Relaxed structures: Cmc21 ZrGeTe4(010) on I-42d CuInSe2(110)

2 cells of ZrGeTe4(010) on 2 of CuInSe2(110), with [100] along [1-10]; the film is strained by +4.7% and +2.4% in the plane and −2.9% along its normal. The learned potential PET-MAD placed the film on the substrate, for up to three pairs of terminations. DFT then relaxed up to 6 Å on each side of the interface, with the rest of the substrate held and the rest of the film rigid, and the same atoms of each slab alone.

The interface (22 Cu, 12 Ge, 22 In, 44 Se, 48 Te and 12 Zr atoms), relaxed in r2SCAN+rVV10:
160
Lattice="4.7131 6.689 0 -9.4933 6.689 0 0 0 60.48" pbc="T T F"
Se -6.941 7.616 7.354
Se 0.162 7.616 7.354
Se -2.388 4.078 7.521
Se -4.778 10.767 7.521
In -9.012 6.515 8.226
In -1.908 6.515 8.226
Cu -6.826 9.763 8.242
Cu 0.277 9.763 8.242
Cu -6.184 6.815 9.463
Cu 0.919 6.815 9.463
Se -5.91 4.343 9.566
Se 1.193 4.343 9.566
In -1.187 3.265 9.668
In -3.577 9.954 9.668
Se -3.761 7.378 9.798
Se 3.342 7.378 9.798
Se -7.209 7.451 11.567
Se -0.106 7.451 11.567
In -4.744 3.377 11.69
In 2.359 3.377 11.69
Cu -2.399 6.683 11.674
Cu 4.705 6.683 11.674
Se -2.302 4.273 11.825
Se -4.692 10.962 11.825
Se -1.115 0.937 13.615
Se -3.506 7.626 13.615
Cu -1.195 3.345 13.739
In -5.942 6.689 13.739
In 1.161 6.689 13.739
Cu -3.585 10.034 13.739
Se 1.099 4.08 13.862
Se -1.291 10.769 13.862
Se -2.453 4.08 15.661
Se -4.843 10.769 15.661
In 0 0 15.784
Cu -4.747 3.344 15.784
Cu 2.357 3.344 15.784
In -2.39 6.689 15.784
Se -7.057 7.626 15.908
Se 0.046 7.626 15.908
Se -5.862 4.282 17.706
Se 1.241 4.282 17.706
In -1.195 3.345 17.83
Cu -5.942 6.689 17.83
Cu 1.161 6.689 17.83
In -3.585 10.034 17.83
Se -3.648 7.424 17.953
Se 3.455 7.424 17.953
Se -7.199 7.424 19.752
Se -0.096 7.424 19.752
Cu 0 0 19.876
In -4.747 3.344 19.876
In 2.357 3.344 19.876
Cu -2.39 6.689 19.876
Se -2.31 4.282 19.999
Se -4.701 10.971 19.999
Se -1.115 0.937 21.798
Se -3.506 7.626 21.798
Cu -1.195 3.345 21.921
In -5.942 6.689 21.921
In 1.161 6.689 21.921
Cu -3.585 10.034 21.921
Se 1.099 4.08 22.045
Se -1.291 10.769 22.045
Se -2.461 4.079 23.828
Se -4.831 10.748 23.844
Cu -7.12 10.02 23.947
Cu -4.76 3.358 24
In -2.414 6.688 23.969
In -4.79 13.351 23.956
Se -7.075 7.617 24.096
Se 0.023 7.632 24.088
Se 1.29 4.359 25.833
In -1.093 3.358 25.944
Se -5.909 4.366 25.869
Cu 1.039 6.793 26.142
Se -3.742 7.428 26.101
Se 3.398 7.444 26.08
In -3.603 10.048 26.053
Cu -6.107 6.799 26.159
Cu -2.095 6.425 27.424
In 0.262 9.589 27.39
Cu -9.32 6.625 27.738
In -6.994 9.821 27.791
Se -2.307 4.17 28.108
Se -0.069 7.234 28.199
Se -7.137 7.336 28.209
Se -4.695 10.962 28.205
Te -1.318 0.95 30.156
Te 0.994 4.34 30.173
Te -8.895 6.278 31.554
Te -6.575 9.637 31.561
Te -2.419 4.211 31.833
Te -0.047 7.578 31.845
Zr 0.076 2.423 32.379
Zr 2.472 5.821 32.382
Te -5.398 6.321 33.392
Te -3.042 9.664 33.393
Ge -1.61 6.159 33.542
Ge -3.955 2.807 33.562
Ge -7.539 7.815 34.221
Ge -5.177 11.167 34.22
Te 0.528 4.647 34.333
Te -1.816 1.299 34.385
Zr -5.829 4.126 35.387
Zr -3.475 7.469 35.385
Te -8.348 5.887 35.932
Te -5.992 9.231 35.932
Te -2.971 4.614 36.258
Te -0.614 7.959 36.258
Te -4.939 6.005 37.547
Te -2.582 9.35 37.547
Te -0.186 2.671 38.116
Te 2.17 6.016 38.116
Te -7.726 7.945 39.405
Te -5.369 11.289 39.405
Te -3.599 2.553 39.729
Te -1.242 5.897 39.729
Zr -1.082 0.791 40.269
Zr 1.274 4.135 40.269
Te -6.558 4.632 41.288
Te -4.201 7.976 41.288
Ge -2.765 4.457 41.453
Ge -0.408 7.802 41.453
Ge -6.337 9.46 42.103
Ge -3.98 12.805 42.103
Te -0.633 2.968 42.268
Te 1.723 6.312 42.268
Zr -4.649 5.802 43.287
Zr -2.293 9.147 43.287
Te -7.17 7.559 43.825
Te -4.813 10.904 43.825
Te -4.149 2.942 44.151
Te -1.793 6.286 44.151
Te -6.117 4.333 45.441
Te -3.761 7.677 45.441
Te -1.365 0.999 46.01
Te 0.992 4.344 46.01
Te -6.548 9.617 47.298
Te -4.191 12.961 47.298
Te -2.42 4.225 47.623
Te -0.064 7.569 47.623
Zr 0.096 2.463 48.163
Zr 2.453 5.808 48.163
Te -5.385 6.321 49.121
Te -3.029 9.665 49.121
Ge -3.94 2.793 49.332
Ge -1.583 6.138 49.332
Ge -7.511 7.811 49.966
Ge -5.154 11.155 49.966
Te -1.82 1.306 50.161
Te 0.536 4.65 50.161
Zr -5.824 4.127 51.12
Zr -3.468 7.471 51.12
Te -8.354 5.902 51.683
Te -5.998 9.246 51.683
Te -2.984 4.627 52.031
Te -0.628 7.971 52.031
Te -4.997 6.047 53.211
Te -2.64 9.392 53.211

The strained slab of Cmc21 ZrGeTe4(010) alone (12 Ge, 48 Te and 12 Zr atoms), relaxed in r2SCAN+rVV10:
72
Lattice="4.7131 6.689 0 -9.4933 6.689 0 0 0 36" pbc="T T F"
Te -1.432 1.015 6.517
Te 0.925 4.36 6.517
Te -8.927 6.291 7.709
Te -6.571 9.635 7.709
Te -2.425 4.213 8.062
Te -0.068 7.558 8.063
Zr 0.082 2.449 8.641
Zr 2.438 5.793 8.641
Te -5.406 6.313 9.617
Te -3.05 9.658 9.617
Ge -3.982 2.809 9.778
Ge -1.627 6.153 9.779
Ge -7.543 7.811 10.441
Ge -5.187 11.156 10.441
Te -1.85 1.309 10.624
Te 0.507 4.654 10.624
Zr -5.843 4.12 11.606
Zr -3.487 7.465 11.606
Te -6.003 9.226 12.151
Te -3.647 12.57 12.151
Te -2.982 4.608 12.477
Te -0.626 7.953 12.477
Te -4.95 6 13.766
Te -2.594 9.344 13.766
Te -0.198 2.666 14.335
Te 2.158 6.01 14.335
Te -7.738 7.939 15.624
Te -5.381 11.283 15.624
Te -3.61 2.547 15.948
Te -1.254 5.891 15.948
Zr -1.094 0.785 16.488
Zr 1.263 4.129 16.488
Te -4.213 7.971 17.507
Te -1.856 11.315 17.507
Ge -2.777 4.452 17.672
Ge -0.42 7.796 17.672
Ge -6.349 9.454 18.322
Ge -3.992 12.799 18.322
Te -0.645 2.962 18.487
Te 1.712 6.306 18.487
Zr -4.661 5.797 19.506
Zr -2.304 9.141 19.506
Te -7.182 7.553 20.045
Te -4.825 10.898 20.045
Te -4.161 2.936 20.37
Te -1.804 6.281 20.37
Te -6.129 4.327 21.66
Te -3.772 7.672 21.66
Te -1.376 0.993 22.229
Te 0.98 4.338 22.229
Te -6.559 9.611 23.517
Te -4.203 12.956 23.517
Te -2.432 4.219 23.842
Te -0.075 7.564 23.842
Zr 0.085 2.457 24.382
Zr 2.441 5.802 24.382
Te -5.397 6.315 25.34
Te -3.04 9.66 25.34
Ge -3.952 2.788 25.551
Ge -1.595 6.132 25.551
Ge -7.522 7.805 26.185
Ge -5.166 11.149 26.185
Te -1.832 1.3 26.38
Te 0.524 4.644 26.38
Zr -5.836 4.121 27.339
Zr -3.479 7.466 27.339
Te -8.366 5.896 27.902
Te -6.009 9.241 27.902
Te -2.996 4.621 28.25
Te -0.639 7.965 28.25
Te -5.009 6.042 29.43
Te -2.652 9.386 29.43
